Relaxed point defects in GeS2 (P21/c)

Each is one defect in a periodic cell, named by the atoms that it adds and removes. Nearby atoms may have rearranged, and its site needn't be the most stable one. Unless it was free, the lattice is the bulk crystal's, which may come from another functional.

P in place of one Ge atom (Ge31PS64, atomic moments summing to 0.7 μB), relaxed in HSE06:
96
Lattice="6.5523 0 11.4484 6.886 0 -11.4385 0 16.1224 0" pbc="T T T"
S 7.348 5.278 -10.309
S 7.977 10.951 -8.983
Ge 5.697 4.957 -8.852
Ge 5.795 10.542 -8.88
Ge 7.992 13.049 -8.269
Ge 7.914 2.509 -8.197
S 5.723 2.874 -8.102
S 9.054 4.199 -7.278
S 8.34 0.641 -7.065
S 5.672 6.323 -7.113
S 5.016 9.886 -6.901
S 6.319 13.432 -6.857
S 8.939 6.667 -4.838
S 10.666 2.619 -4.548
S 3.978 2.65 -4.547
S 7.285 2.8 -4.447
S 8.12 9.771 -4.269
S 5.318 15.515 -4.298
S 4.546 11.986 -4.161
P 9.083 8.099 -3.48
S 4.484 8.458 -3.46
Ge 2.302 8.046 -3.377
S 11.116 8.487 -3.34
S 7.875 13.198 -3.298
Ge 2.249 2.388 -3.186
Ge 5.692 13.632 -3.181
Ge 8.997 2.446 -3.077
Ge 5.553 3.133 -3.061
Ge 7.815 5.474 -2.875
Ge 4.507 10.477 -2.554
Ge 7.914 11.14 -2.498
Ge 11.207 10.536 -2.433
Ge 4.48 0.02 -2.327
Ge 11.169 0.011 -2.317
S 2.285 0.36 -2.283
S 5.577 5.185 -2.302
S 8.984 0.394 -2.224
S 8.246 7.49 -1.726
S 2.209 3.873 -1.555
S 9.064 4.016 -1.561
S 5.533 1.72 -1.352
S 12.291 1.701 -1.39
S 1.504 7.406 -1.4
S 6.21 10.711 -1.158
S 4.919 14.275 -1.2
S 11.616 14.269 -1.19
S 2.812 10.725 -1.146
S 9.527 10.813 -1.029
S 3.897 5.312 1.077
S 8.541 1.835 1.207
S 7.221 5.384 1.153
S 10.61 5.378 1.175
S 1.812 1.855 1.262
S 5.27 8.686 1.37
S 11.937 8.67 1.437
S 1.159 14.419 1.438
S 7.881 14.38 1.415
S 4.489 12.204 1.563
S 11.199 12.19 1.601
S 4.434 15.722 2.3
S 11.152 15.717 2.282
Ge 8.964 16.1 2.344
Ge 2.25 -0.001 2.393
Ge 5.527 4.967 2.529
Ge 2.19 5.616 2.461
Ge 5.628 10.547 2.531
S 7.815 10.938 2.482
Ge 8.899 5.635 2.564
Ge 7.741 2.48 3.185
S 2.176 7.703 3.194
Ge 7.826 13.042 3.174
Ge 4.455 13.694 3.193
Ge 11.172 13.703 3.207
S 5.557 2.876 3.261
Ge 4.365 8.036 3.301
Ge 11.124 8.029 3.412
S 8.937 7.655 3.487
S 8.874 4.125 4.172
S 8.143 0.606 4.316
S 5.393 6.317 4.279
S 4.777 9.876 4.476
S 2.753 13.439 4.594
S 6.147 13.417 4.584
S 9.465 13.454 4.602
S 7.103 2.667 6.881
S 8.435 6.189 6.938
S 7.745 9.751 7.144
S 5.079 15.491 7.137
S 4.364 11.956 7.325
S 7.69 13.214 8.168
Ge 5.428 3.056 8.295
Ge 5.508 13.63 8.266
Ge 7.643 5.532 8.915
Ge 7.713 11.119 8.881
S 5.455 5.157 9
S 6.067 10.725 10.331

P in place of one Ge atom (Ge31PS64, charge -1), relaxed in HSE06:
96
Lattice="6.5523 0 11.4484 6.886 0 -11.4385 0 16.1224 0" pbc="T T T"
S 7.307 5.29 -10.214
S 7.926 10.948 -9.088
Ge 5.743 10.519 -8.97
Ge 5.605 4.926 -8.817
Ge 7.949 13.033 -8.347
Ge 7.851 2.486 -8.148
S 5.658 2.833 -8.083
S 8.306 0.587 -7.069
S 8.905 4.177 -7.145
S 5.618 6.329 -7.098
S 4.976 9.889 -6.981
S 6.265 13.408 -6.947
S 10.755 2.672 -4.611
S 7.31 2.677 -4.542
S 4.037 2.792 -4.491
S 8.087 9.79 -4.529
S 5.257 15.531 -4.371
S 8.637 6.527 -4.18
S 4.538 11.978 -4.218
S 11.118 8.556 -3.748
S 4.54 8.434 -3.489
Ge 2.353 8.071 -3.404
S 7.864 13.268 -3.427
Ge 5.686 13.641 -3.273
Ge 9.044 2.411 -3.208
P 9.053 8.338 -3.228
Ge 2.32 2.49 -3.127
Ge 5.711 3.151 -3.067
Ge 7.944 11.143 -2.782
Ge 11.302 10.503 -2.695
Ge 4.574 10.467 -2.605
Ge 4.516 0.043 -2.366
Ge 11.273 0.031 -2.386
S 9.083 0.343 -2.381
S 5.8 5.189 -2.268
S 2.335 0.451 -2.248
Ge 8.02 5.678 -2.146
S 9.121 3.814 -1.541
S 2.226 3.966 -1.493
S 5.636 1.697 -1.387
S 12.32 1.743 -1.409
S 1.522 7.485 -1.419
S 6.323 10.715 -1.298
S 9.597 10.839 -1.327
S 4.939 14.275 -1.272
S 11.718 14.291 -1.262
S 2.875 10.715 -1.195
S 8.501 7.079 -0.652
S 10.563 5.378 1.169
S 8.393 1.833 1.256
S 1.779 1.887 1.3
S 3.831 5.279 1.291
S 7.02 5.39 1.265
S 5.164 8.602 1.427
S 11.891 8.635 1.377
S 1.118 14.436 1.383
S 7.822 14.391 1.374
S 4.456 12.175 1.502
S 11.153 12.168 1.493
S 11.084 15.702 2.212
S 4.392 15.704 2.255
Ge 8.896 16.094 2.348
S 7.749 10.91 2.391
Ge 2.211 16.118 2.373
Ge 8.814 5.626 2.512
Ge 5.561 10.505 2.499
Ge 2.101 5.616 2.62
Ge 5.461 4.911 2.766
Ge 7.782 13.005 3.095
Ge 4.417 13.666 3.13
Ge 11.124 13.672 3.106
Ge 7.672 2.463 3.273
S 8.896 7.646 3.448
S 2.114 7.679 3.438
Ge 4.312 8.019 3.411
Ge 11.082 8.009 3.363
S 5.49 2.815 3.506
S 8.842 4.137 4.162
S 8.161 0.577 4.36
S 5.325 6.336 4.468
S 4.761 9.917 4.487
S 2.709 13.403 4.524
S 6.12 13.403 4.512
S 9.433 13.4 4.517
S 7.189 2.754 6.913
S 8.462 6.198 6.948
S 7.851 9.784 7.068
S 5.26 15.553 7.089
S 4.503 12.053 7.172
S 7.815 13.241 8.137
Ge 5.633 13.663 8.198
Ge 5.471 3.111 8.285
Ge 7.794 11.134 8.82
Ge 7.651 5.596 8.934
S 5.466 5.207 8.999
S 6.087 10.731 10.181

Mo in place of one Ge atom (Ge31MoS64, charge +2), loosely relaxed in r2SCAN+rVV10:
96
Lattice="6.5523 0 11.4484 6.886 0 -11.4385 0 16.1224 0" pbc="T T T"
S 7.343 5.327 -10.296
S 7.987 10.939 -9.062
Ge 5.682 4.937 -8.856
Ge 5.797 10.525 -8.927
Ge 8.007 13.043 -8.329
Ge 7.903 2.47 -8.219
S 5.702 2.841 -8.124
S 9.037 4.16 -7.255
S 8.347 0.588 -7.109
S 5.636 6.286 -7.085
S 5.031 9.887 -6.914
S 6.322 13.401 -6.907
S 3.973 2.67 -4.628
S 10.7 2.745 -4.609
S 7.295 2.806 -4.61
S 8.664 6.307 -4.387
S 7.828 9.723 -4.333
S 5.33 15.559 -4.307
S 4.66 11.98 -4.161
S 11.283 8.466 -3.599
Ge 2.301 8.112 -3.411
S 4.512 8.485 -3.424
Mo 9.063 8.15 -3.277
Ge 2.285 2.433 -3.182
Ge 8.984 2.411 -3.247
Ge 5.598 3.068 -3.191
S 7.959 13.26 -3.246
Ge 5.724 13.687 -3.178
Ge 11.347 10.54 -2.628
Ge 7.837 11.189 -2.556
S 5.587 5.225 -2.481
Ge 4.513 10.513 -2.507
Ge 11.149 0.031 -2.327
Ge 4.499 0.052 -2.308
S 8.937 0.395 -2.316
Ge 7.755 5.506 -2.297
S 2.302 0.416 -2.231
S 2.35 3.984 -1.592
S 9.042 3.898 -1.545
S 5.602 1.789 -1.388
S 12.203 1.755 -1.353
S 1.484 7.499 -1.42
S 9.507 10.31 -1.337
S 8.272 7.416 -1.242
S 4.954 14.305 -1.178
S 11.581 14.264 -1.222
S 6.244 10.724 -1.108
S 2.822 10.825 -1.107
S 3.871 5.375 1.142
S 8.5 1.832 1.205
S 1.83 1.874 1.22
S 7.174 5.34 1.192
S 10.58 5.343 1.162
S 5.207 8.648 1.424
S 11.933 8.624 1.418
S 1.169 14.405 1.356
S 7.868 14.353 1.388
S 11.147 12.143 1.547
S 4.479 12.179 1.574
S 4.471 15.73 2.248
S 11.164 15.706 2.218
Ge 2.271 16.111 2.323
Ge 8.965 16.08 2.321
Ge 2.151 5.638 2.531
S 7.819 10.907 2.476
Ge 5.483 4.943 2.606
Ge 8.884 5.62 2.58
Ge 5.624 10.53 2.558
Ge 7.711 2.451 3.21
Ge 7.841 13.024 3.168
Ge 4.47 13.708 3.182
Ge 11.168 13.683 3.154
S 5.51 2.838 3.309
S 2.154 7.672 3.448
Ge 4.36 8.018 3.4
Ge 11.114 8.017 3.416
S 8.909 7.662 3.476
S 8.85 4.111 4.196
S 8.158 0.569 4.322
S 5.444 6.303 4.366
S 4.793 9.881 4.541
S 6.159 13.416 4.585
S 9.488 13.442 4.596
S 2.746 13.45 4.571
S 7.119 2.692 6.896
S 8.422 6.255 6.898
S 7.809 9.861 7.088
S 5.097 15.568 7.11
S 4.361 12.029 7.223
S 7.727 13.3 8.141
Ge 5.538 13.697 8.225
Ge 5.445 3.086 8.31
Ge 7.674 5.598 8.908
Ge 7.77 11.2 8.857
S 5.485 5.18 9.065
S 6.068 10.755 10.271

Mo in place of one Ge atom (Ge31MoS64, atomic moments summing to 1.7 μB), loosely relaxed in r2SCAN+rVV10:
96
Lattice="6.5523 0 11.4484 6.886 0 -11.4385 0 16.1224 0" pbc="T T T"
S 7.325 5.31 -10.3
S 7.972 10.919 -9.036
Ge 5.655 4.933 -8.866
Ge 5.775 10.514 -8.939
Ge 7.998 13.021 -8.307
Ge 7.883 2.469 -8.211
S 5.678 2.832 -8.141
S 8.973 4.164 -7.234
S 8.317 0.578 -7.099
S 5.628 6.297 -7.108
S 4.973 9.878 -6.946
S 6.314 13.393 -6.891
S 3.94 2.684 -4.598
S 7.25 2.656 -4.586
S 10.667 2.688 -4.61
S 8.722 6.355 -4.369
S 7.809 9.72 -4.375
S 5.232 15.552 -4.327
S 4.629 11.979 -4.15
Ge 2.343 8.13 -3.35
S 4.553 8.462 -3.363
S 7.933 13.348 -3.277
Ge 8.96 2.41 -3.204
Ge 2.234 2.457 -3.186
Ge 5.589 3.101 -3.165
Ge 5.712 13.693 -3.193
Mo 9.137 8.314 -3.081
Ge 11.46 10.468 -2.669
Ge 7.886 11.203 -2.72
S 5.618 5.207 -2.482
Ge 7.837 5.585 -2.494
Ge 4.592 10.511 -2.482
Ge 11.198 0.041 -2.337
Ge 4.429 0.057 -2.326
S 8.994 0.372 -2.29
S 2.23 0.433 -2.244
S 2.214 3.966 -1.563
S 8.935 3.867 -1.547
S 5.536 1.766 -1.384
S 12.261 1.773 -1.382
S 1.464 7.504 -1.385
S 9.556 10.381 -1.425
S 8.206 7.344 -1.184
S 4.894 14.309 -1.203
S 11.665 14.29 -1.22
S 2.892 10.809 -1.077
S 6.328 10.833 -1.146
S 10.566 5.333 1.138
S 8.488 1.829 1.23
S 1.816 1.853 1.232
S 3.859 5.31 1.153
S 7.14 5.274 1.191
S 5.223 8.628 1.406
S 11.918 8.627 1.386
S 1.16 14.383 1.376
S 7.872 14.361 1.384
S 11.161 12.162 1.534
S 4.496 12.184 1.564
S 4.453 15.717 2.278
S 11.16 15.707 2.251
Ge 2.252 16.095 2.342
Ge 8.958 16.08 2.341
Ge 2.136 5.615 2.53
Ge 8.859 5.595 2.546
Ge 5.627 10.512 2.535
S 7.824 10.903 2.451
Ge 5.473 4.916 2.628
Ge 7.707 2.448 3.239
Ge 7.838 13.013 3.151
Ge 4.462 13.684 3.195
Ge 11.167 13.672 3.163
S 5.506 2.822 3.373
S 8.883 7.642 3.433
S 2.152 7.666 3.4
Ge 4.356 8.009 3.384
Ge 11.087 8.005 3.377
S 8.861 4.115 4.195
S 8.156 0.56 4.346
S 5.425 6.297 4.369
S 4.799 9.877 4.518
S 2.744 13.414 4.588
S 6.168 13.406 4.578
S 9.479 13.416 4.592
S 7.093 2.74 6.867
S 8.445 6.282 6.939
S 7.871 9.885 7.135
S 5.16 15.568 7.11
S 4.472 12.039 7.224
S 4.531 8.438 7.875
S 7.815 13.323 8.155
Ge 5.613 13.692 8.228
Ge 5.405 3.113 8.281
Ge 7.617 5.625 8.917
Ge 7.841 11.23 8.904
S 5.42 5.224 8.984
S 6.123 10.883 10.297

Mo in place of one Ge atom (Ge31MoS64, charge -2), loosely relaxed in r2SCAN+rVV10:
96
Lattice="6.5523 0 11.4484 6.886 0 -11.4385 0 16.1224 0" pbc="T T T"
S 7.32 5.318 -10.248
S 7.982 10.929 -8.975
Ge 5.622 4.911 -8.857
Ge 5.793 10.495 -8.946
Ge 7.984 13.032 -8.257
Ge 7.861 2.458 -8.166
S 5.648 2.801 -8.152
S 8.898 4.161 -7.152
S 8.283 0.559 -7.066
S 5.577 6.258 -7.086
S 4.971 9.868 -6.952
S 6.241 13.416 -6.927
S 7.198 2.47 -4.553
S 3.818 2.656 -4.594
S 10.594 2.668 -4.537
S 4.759 15.571 -4.461
S 8.89 6.206 -4.324
S 8.11 9.879 -4.32
S 4.456 11.956 -4.209
S 7.693 13.625 -3.831
Ge 5.585 13.735 -3.433
Ge 2.45 8.196 -3.295
S 4.663 8.469 -3.336
Ge 5.515 3.034 -3.195
Mo 9.215 8.319 -3.156
Ge 8.895 2.344 -3.116
Ge 2.145 2.471 -3.141
Ge 8.408 11.585 -2.68
S 5.508 5.143 -2.603
Ge 7.752 5.557 -2.57
Ge 11.77 10.22 -2.631
Ge 4.815 10.569 -2.51
Ge 4.262 0.007 -2.368
Ge 11.258 0.043 -2.277
S 9.05 0.323 -2.178
S 2.088 0.494 -2.112
S 8.752 3.803 -1.496
S 2.144 4.009 -1.547
S 9.88 9.775 -1.464
S 5.439 1.685 -1.432
S 1.505 7.536 -1.353
S 12.26 1.84 -1.349
S 8.048 7.329 -1.322
S 6.54 11.014 -1.266
S 4.88 14.271 -1.339
S 3.099 10.774 -1.076
S 11.789 14.336 -1.127
S 10.558 5.302 1.116
S 8.431 1.835 1.243
S 3.82 5.29 1.227
S 7.096 5.3 1.192
S 1.823 1.861 1.282
S 5.16 8.62 1.409
S 12.009 8.583 1.405
S 1.187 14.375 1.403
S 7.781 14.378 1.376
S 11.141 12.091 1.481
S 4.482 12.23 1.545
S 11.094 15.682 2.168
Ge 8.9 16.072 2.33
S 7.788 10.901 2.386
S 4.447 15.716 2.355
Ge 2.25 16.093 2.383
Ge 8.846 5.604 2.509
Ge 5.587 10.524 2.488
Ge 2.112 5.616 2.618
Ge 5.47 4.941 2.673
Ge 7.788 12.995 3.121
Ge 11.138 13.639 3.072
Ge 4.44 13.66 3.234
Ge 7.697 2.457 3.267
S 5.501 2.847 3.431
S 8.896 7.658 3.371
Ge 4.349 8.04 3.427
Ge 11.107 7.994 3.371
S 2.146 7.662 3.492
S 8.85 4.146 4.186
S 8.155 0.561 4.359
S 5.431 6.327 4.408
S 4.813 9.93 4.508
S 9.457 13.407 4.518
S 2.732 13.4 4.642
S 6.157 13.353 4.599
S 7.028 2.766 6.882
S 8.495 6.356 6.97
S 7.936 9.934 7.236
S 5.201 15.535 7.184
S 4.532 12.005 7.379
S 4.494 8.333 7.556
S 7.91 13.389 8.156
Ge 5.35 3.164 8.304
Ge 5.685 13.641 8.318
S 5.393 5.301 8.929
Ge 7.602 5.695 8.912
Ge 8.019 11.326 9.003
S 6.343 11.091 10.406

Mo in place of one Ge atom (Ge31MoS64, charge -1, atomic moments summing to 1 μB), loosely relaxed in r2SCAN+rVV10:
96
Lattice="6.5523 0 11.4484 6.886 0 -11.4385 0 16.1224 0" pbc="T T T"
S 7.314 5.311 -10.259
S 7.962 10.927 -9.03
Ge 5.626 4.912 -8.851
Ge 5.772 10.491 -8.946
Ge 7.976 13.028 -8.299
Ge 7.867 2.459 -8.179
S 5.656 2.804 -8.141
S 8.921 4.158 -7.173
S 8.293 0.559 -7.082
S 5.584 6.266 -7.085
S 4.975 9.865 -6.946
S 6.253 13.406 -6.94
S 7.243 2.501 -4.567
S 3.874 2.703 -4.589
S 10.641 2.663 -4.543
S 4.849 15.604 -4.444
S 8.9 6.261 -4.331
S 8.136 9.765 -4.287
S 4.448 11.998 -4.213
S 7.714 13.616 -3.736
Ge 5.57 13.756 -3.388
Ge 2.458 8.15 -3.334
S 4.665 8.487 -3.347
Ge 5.577 3.076 -3.201
Ge 8.934 2.363 -3.137
Ge 2.196 2.482 -3.144
Mo 9.27 8.301 -3.029
Ge 8.219 11.533 -2.764
S 5.625 5.203 -2.623
Ge 11.556 10.337 -2.6
Ge 7.857 5.574 -2.539
Ge 4.728 10.582 -2.527
Ge 4.318 0.057 -2.357
Ge 11.234 0.037 -2.272
S 9.036 0.355 -2.164
S 2.139 0.495 -2.133
S 8.835 3.822 -1.499
S 2.199 4.003 -1.537
S 5.483 1.743 -1.424
S 1.536 7.527 -1.377
S 9.702 10.05 -1.38
S 12.289 1.797 -1.347
S 6.467 11.015 -1.278
S 4.887 14.309 -1.309
S 8.146 7.308 -1.211
S 3.006 10.797 -1.101
S 11.732 14.304 -1.136
S 10.555 5.311 1.132
S 8.425 1.832 1.238
S 3.83 5.297 1.212
S 7.103 5.277 1.199
S 1.82 1.865 1.266
S 5.165 8.625 1.396
S 11.964 8.585 1.401
S 1.177 14.385 1.378
S 7.781 14.371 1.38
S 11.129 12.099 1.489
S 4.479 12.214 1.538
S 11.096 15.683 2.166
S 4.447 15.716 2.323
Ge 8.9 16.072 2.328
S 7.786 10.898 2.409
Ge 2.249 16.097 2.363
Ge 8.842 5.598 2.528
Ge 5.586 10.518 2.497
Ge 2.112 5.61 2.594
Ge 5.465 4.929 2.67
Ge 7.787 12.998 3.13
Ge 11.133 13.646 3.079
Ge 4.438 13.667 3.209
Ge 7.692 2.452 3.263
S 5.496 2.839 3.433
S 8.881 7.652 3.398
Ge 4.34 8.029 3.402
Ge 11.09 7.99 3.38
S 2.139 7.66 3.463
S 8.851 4.13 4.192
S 8.155 0.557 4.356
S 5.43 6.331 4.393
S 4.788 9.913 4.503
S 9.455 13.412 4.529
S 2.721 13.398 4.604
S 6.141 13.362 4.593
S 7.071 2.754 6.886
S 8.522 6.301 6.957
S 7.961 9.881 7.142
S 5.155 15.526 7.172
S 4.436 12.006 7.36
S 4.672 8.375 7.824
S 7.827 13.325 8.151
Ge 5.397 3.133 8.312
Ge 5.622 13.65 8.303
Ge 7.638 5.668 8.917
Ge 7.941 11.233 8.911
S 5.433 5.263 8.961
S 6.248 10.855 10.315

Mo in place of one Ge atom (Ge31MoS64, charge +1, atomic moments summing to 0.9 μB), loosely relaxed in r2SCAN+rVV10:
96
Lattice="6.5523 0 11.4484 6.886 0 -11.4385 0 16.1224 0" pbc="T T T"
S 7.336 5.323 -10.297
S 7.976 10.931 -9.064
Ge 5.672 4.938 -8.859
Ge 5.783 10.52 -8.938
Ge 8.001 13.033 -8.329
Ge 7.896 2.471 -8.219
S 5.693 2.837 -8.134
S 9.011 4.16 -7.249
S 8.335 0.583 -7.113
S 5.639 6.296 -7.095
S 5.005 9.886 -6.933
S 6.318 13.395 -6.907
S 3.955 2.665 -4.603
S 7.279 2.737 -4.593
S 10.68 2.707 -4.598
S 8.802 6.367 -4.335
S 7.764 9.734 -4.345
S 5.289 15.561 -4.312
S 4.631 11.988 -4.162
S 11.384 8.436 -3.523
Ge 2.308 8.118 -3.377
S 4.518 8.477 -3.402
S 7.948 13.298 -3.28
Ge 2.258 2.438 -3.172
Ge 8.97 2.396 -3.211
Ge 5.593 3.081 -3.173
Mo 9.102 8.27 -3.18
Ge 5.718 13.689 -3.189
Ge 11.413 10.508 -2.665
Ge 7.858 11.203 -2.629
S 5.61 5.219 -2.51
Ge 4.545 10.515 -2.503
Ge 7.806 5.528 -2.426
Ge 11.17 0.023 -2.333
Ge 4.474 0.053 -2.307
S 8.961 0.364 -2.301
S 2.275 0.419 -2.221
S 2.271 3.965 -1.564
S 8.981 3.867 -1.535
S 12.23 1.744 -1.359
S 5.576 1.778 -1.377
S 1.465 7.497 -1.396
S 9.54 10.367 -1.388
S 8.225 7.391 -1.25
S 4.938 14.302 -1.188
S 11.622 14.258 -1.234
S 2.851 10.82 -1.1
S 6.276 10.794 -1.127
S 3.873 5.349 1.149
S 8.492 1.832 1.226
S 1.822 1.867 1.22
S 7.164 5.308 1.203
S 10.571 5.339 1.159
S 5.212 8.638 1.413
S 11.92 8.624 1.4
S 1.16 14.396 1.357
S 7.869 14.359 1.384
S 11.148 12.153 1.539
S 4.485 12.18 1.562
S 4.46 15.725 2.246
S 11.16 15.709 2.236
Ge 2.259 16.105 2.322
Ge 8.959 16.08 2.335
Ge 2.148 5.628 2.529
Ge 5.623 10.521 2.543
S 7.819 10.904 2.461
Ge 5.482 4.935 2.624
Ge 8.875 5.604 2.579
Ge 7.708 2.448 3.233
Ge 7.838 13.018 3.156
Ge 4.466 13.7 3.177
Ge 11.164 13.678 3.156
S 5.508 2.836 3.352
S 2.153 7.67 3.425
Ge 4.357 8.014 3.391
Ge 11.101 8.013 3.398
S 8.898 7.65 3.472
S 8.861 4.106 4.207
S 8.152 0.56 4.339
S 5.435 6.307 4.374
S 4.793 9.882 4.526
S 2.744 13.438 4.567
S 6.16 13.416 4.573
S 9.481 13.426 4.592
S 7.104 2.703 6.891
S 8.424 6.261 6.926
S 7.826 9.87 7.111
S 5.124 15.569 7.103
S 4.423 12.029 7.201
S 7.771 13.314 8.125
Ge 5.575 13.691 8.209
Ge 5.425 3.085 8.307
Ge 7.641 5.604 8.922
Ge 7.801 11.222 8.873
S 5.448 5.187 9.039
S 6.09 10.847 10.279

Mo in place of one Ge atom (Ge31MoS64, charge -4), loosely relaxed in r2SCAN+rVV10:
96
Lattice="6.5523 0 11.4484 6.886 0 -11.4385 0 16.1224 0" pbc="T T T"
S 7.143 5.321 -10.02
S 7.85 10.982 -9.275
Ge 5.589 10.521 -9.228
Ge 7.954 13.01 -8.452
Ge 5.577 4.808 -8.415
Ge 8.008 2.448 -8.058
S 5.811 2.617 -7.984
S 4.988 9.797 -7.244
S 9.095 4.171 -7.128
S 8.567 0.543 -7.021
S 6.375 13.535 -6.965
S 5.501 5.944 -6.606
S 3.763 2.772 -4.693
S 7.405 2.928 -4.536
S 5.378 15.579 -4.542
S 8.669 6.262 -4.39
S 8.103 9.832 -4.402
S 4.759 12.023 -4.344
S 10.446 2.275 -3.837
S 4.607 8.522 -3.495
S 8.046 13.325 -3.516
Ge 5.536 3.365 -3.409
Ge 2.399 8.133 -3.417
Ge 5.846 13.75 -3.389
Ge 9.119 8.139 -3.324
S 11.332 8.459 -3.333
Ge 2.208 2.448 -3.152
Ge 4.661 10.592 -2.667
Ge 8.073 11.264 -2.7
Mo 8.32 2.229 -2.546
S 5.562 5.444 -2.522
Ge 11.4 10.526 -2.49
Ge 11.159 0.136 -2.406
Ge 4.763 0.231 -2.445
Ge 7.78 5.694 -2.377
S 2.489 0.496 -2.128
S 8.951 0.183 -1.784
S 6.165 2.098 -1.616
S 2.278 3.989 -1.537
S 9.065 4.176 -1.431
S 1.56 7.561 -1.412
S 5.153 14.364 -1.372
S 8.207 7.656 -1.345
S 2.957 10.927 -1.294
S 6.368 10.893 -1.284
S 11.839 14.276 -1.305
S 12.513 1.551 -1.161
S 9.635 10.858 -1.173
S 11.656 9.079 0.71
S 7.079 5.169 1.195
S 3.733 5.391 1.188
S 8.297 1.821 1.307
S 1.927 1.918 1.341
S 1.181 14.497 1.323
S 5.188 8.574 1.379
S 4.59 12.127 1.449
S 7.836 14.309 1.395
S 10.51 4.968 1.465
S 11.111 12.392 1.484
S 4.529 15.635 2.194
S 7.876 10.823 2.447
S 11.014 15.825 2.388
Ge 2.347 16.11 2.355
Ge 8.806 16.076 2.394
Ge 5.672 10.454 2.479
Ge 5.377 4.905 2.601
Ge 2.046 5.626 2.642
Ge 8.736 5.564 2.673
Ge 11.217 7.739 3.022
Ge 7.855 12.94 3.146
Ge 4.485 13.598 3.102
Ge 11.141 13.746 3.194
Ge 7.475 2.413 3.311
S 5.273 2.8 3.335
Ge 4.316 8.001 3.376
S 8.82 7.574 3.478
S 2.109 7.712 3.457
S 8.495 4.09 4.34
S 7.902 0.491 4.38
S 5.336 6.275 4.366
S 2.747 13.301 4.447
S 4.813 9.881 4.468
S 6.14 13.284 4.538
S 9.45 13.399 4.617
S 8.437 6.247 6.961
S 7.924 9.832 6.988
S 5.08 15.491 6.993
S 6.939 2.671 7.065
S 4.537 11.933 7.238
S 7.841 13.346 7.884
Ge 5.624 13.7 8.139
Ge 5.355 3.023 8.643
Ge 7.852 11.283 8.689
Ge 7.635 5.633 8.978
S 5.445 5.203 9.182
S 6.299 10.8 10.215

Mo in place of one Ge atom (Ge31MoS64, charge -3, atomic moments summing to 0.8 μB), loosely relaxed in r2SCAN+rVV10:
96
Lattice="6.5523 0 11.4484 6.886 0 -11.4385 0 16.1224 0" pbc="T T T"
S 7.443 5.235 -10.358
Ge 5.721 4.873 -8.976
S 8.056 10.916 -8.908
Ge 5.874 10.45 -8.812
Ge 7.933 2.466 -8.181
S 5.729 2.777 -8.229
Ge 8.056 13.028 -8.215
S 9.04 4.149 -7.217
S 5.643 6.175 -7.17
S 8.34 0.599 -7.031
S 5.055 9.73 -6.856
S 6.356 13.419 -6.828
S 4.237 2.627 -4.852
S 8.438 6.482 -4.729
S 10.785 2.598 -4.418
S 5.384 15.564 -4.372
S 7.99 10.073 -4.334
S 7.552 3.26 -4.207
S 4.694 12.015 -4.133
Ge 2.317 2.502 -3.712
Ge 2.422 8.06 -3.395
Ge 8.897 8.203 -3.448
S 11.135 8.448 -3.428
S 4.63 8.483 -3.381
Ge 5.596 3.209 -3.196
Ge 5.739 13.741 -3.143
S 7.944 13.395 -3.028
S 2.149 0.426 -2.816
Ge 7.619 5.564 -2.799
Mo 9.339 2.423 -2.676
Ge 4.323 0.12 -2.502
S 5.383 5.296 -2.461
Ge 4.604 10.521 -2.492
Ge 11.274 10.458 -2.492
Ge 7.969 11.248 -2.466
S 8.481 0.359 -2.426
S 2.373 3.833 -1.902
Ge 10.648 15.84 -1.769
S 7.916 7.591 -1.593
S 9.018 4.388 -1.511
S 1.6 7.352 -1.455
S 5.285 1.824 -1.444
S 4.703 14.395 -1.275
S 11.051 1.893 -1.103
S 2.885 10.779 -1.106
S 6.264 10.858 -1.065
S 9.601 10.766 -1.045
S 11.837 13.9 -0.871
S 7.183 5.294 1.031
S 10.718 5.274 0.952
S 3.92 5.293 1.11
S 1.892 1.832 1.268
S 8.521 1.845 1.269
S 12.118 8.6 1.432
S 5.256 8.67 1.397
S 7.868 14.355 1.429
S 1.237 14.37 1.456
S 4.517 12.239 1.633
S 11.203 12.047 1.686
S 11.193 15.631 2.2
Ge 8.974 5.558 2.315
Ge 8.999 16.088 2.343
S 4.497 15.73 2.396
Ge 2.296 16.102 2.428
Ge 5.587 4.93 2.543
Ge 2.215 5.562 2.511
S 7.83 10.927 2.536
Ge 5.631 10.532 2.566
S 8.974 7.643 3.171
Ge 7.842 13.046 3.223
Ge 11.202 13.649 3.219
Ge 7.761 2.47 3.309
S 5.548 2.841 3.294
S 2.201 7.642 3.329
Ge 11.166 7.924 3.349
Ge 4.498 13.701 3.306
Ge 4.401 7.996 3.363
S 8.845 4.256 4.103
S 5.499 6.298 4.309
S 8.273 0.578 4.372
S 4.793 9.862 4.531
S 9.504 13.448 4.647
S 2.781 13.431 4.7
S 6.201 13.434 4.689
S 7.285 2.97 6.356
S 8.503 6.289 6.821
S 7.929 9.827 7.112
S 4.484 12.002 7.378
S 4.898 15.568 7.601
S 7.756 13.258 8.218
Ge 5.766 2.666 8.439
Ge 5.548 13.672 8.499
Ge 7.637 5.503 8.778
S 5.527 5.037 8.892
Ge 7.782 11.147 8.891
S 6.161 10.536 10.291
